Relaxed point defects in Ba7LaMnNb15O48 (P1)

Each is one defect in a periodic cell, named by the atoms that it adds and removes. Nearby atoms may have rearranged, and its site needn't be the most stable one. Unless it was free, the lattice is the bulk crystal's, which may come from another functional.

One O vacancy (Ba7LaMnNb15O47, net moment 5 μB), relaxed in r2SCAN:
71
Lattice="9.8169 -0.0263 -0.0253 2.8942 9.3848 0.0078 5.7158 18.7776 10.8357" pbc="T T T"
Ba 9.645 3.57 0.136
O 7.061 3.719 0.136
O 4.152 1.33 0.259
O 10.37 6.131 0.262
O 3.637 8.246 0.269
La 6.123 8.326 0.304
O 4.354 4.017 1.417
O 10.835 8.786 1.39
Nb 9.664 7.438 1.483
Nb 6.177 11.939 1.527
Mn 6.164 4.847 1.565
Nb 3.034 9.632 1.553
O 4.719 10.364 1.584
O 5.422 6.711 2.127
O 8.03 8.345 2.179
O 11.834 11.175 2.173
O 4.663 13.121 2.23
O 10.168 6.459 3.004
O 3.211 8.574 3.109
O 6.898 11.185 3.106
O 9.694 13.204 3.151
O 9.497 10.382 3.629
O 5.988 15.209 3.644
Nb 4.479 7.079 3.719
Nb 10.771 11.771 3.712
Nb 13.958 14.07 3.746
Nb 7.602 9.409 3.797
O 5.885 8.746 3.858
O 12.277 13.35 3.852
O 8.45 15.548 5.011
O 11.894 10.833 5.07
O 4.97 12.975 5.08
Ba 7.635 13.039 5.06
O 11.308 17.626 5.078
Ba 13.991 17.702 5.067
Ba 4.608 10.394 5.635
O 7.321 10.442 5.609
O 10.134 12.498 5.624
O 13.647 15.126 5.605
O 6.718 17.232 5.635
Ba 10.972 15.032 5.65
Nb 4.625 14.001 6.928
O 6.328 14.702 6.878
Nb 7.813 16.31 6.94
Nb 11.016 18.674 6.925
O 12.733 19.362 6.887
Nb 14.133 21.01 6.92
O 12.609 12.892 6.953
O 9.154 17.596 6.987
O 8.963 14.817 7.538
O 11.778 16.924 7.624
O 15.381 19.518 7.639
O 8.271 21.582 7.662
O 13.206 21.632 8.449
O 13.872 14.876 8.501
O 6.837 16.906 8.484
O 10.466 19.594 8.486
Nb 12.414 16.11 9.19
O 14.02 17.567 9.234
Nb 5.838 18.485 9.196
Nb 8.993 20.799 9.205
O 14.132 24.096 9.193
O 10.537 22.286 9.251
Nb 12.146 23.275 9.297
O 7.886 19.274 9.357
O 11.615 24.808 10.301
Ba 12.414 19.896 10.379
O 15.141 19.796 10.475
O 8.096 21.874 10.503
Ba 8.925 24.473 10.478
O 14.317 26.611 10.526
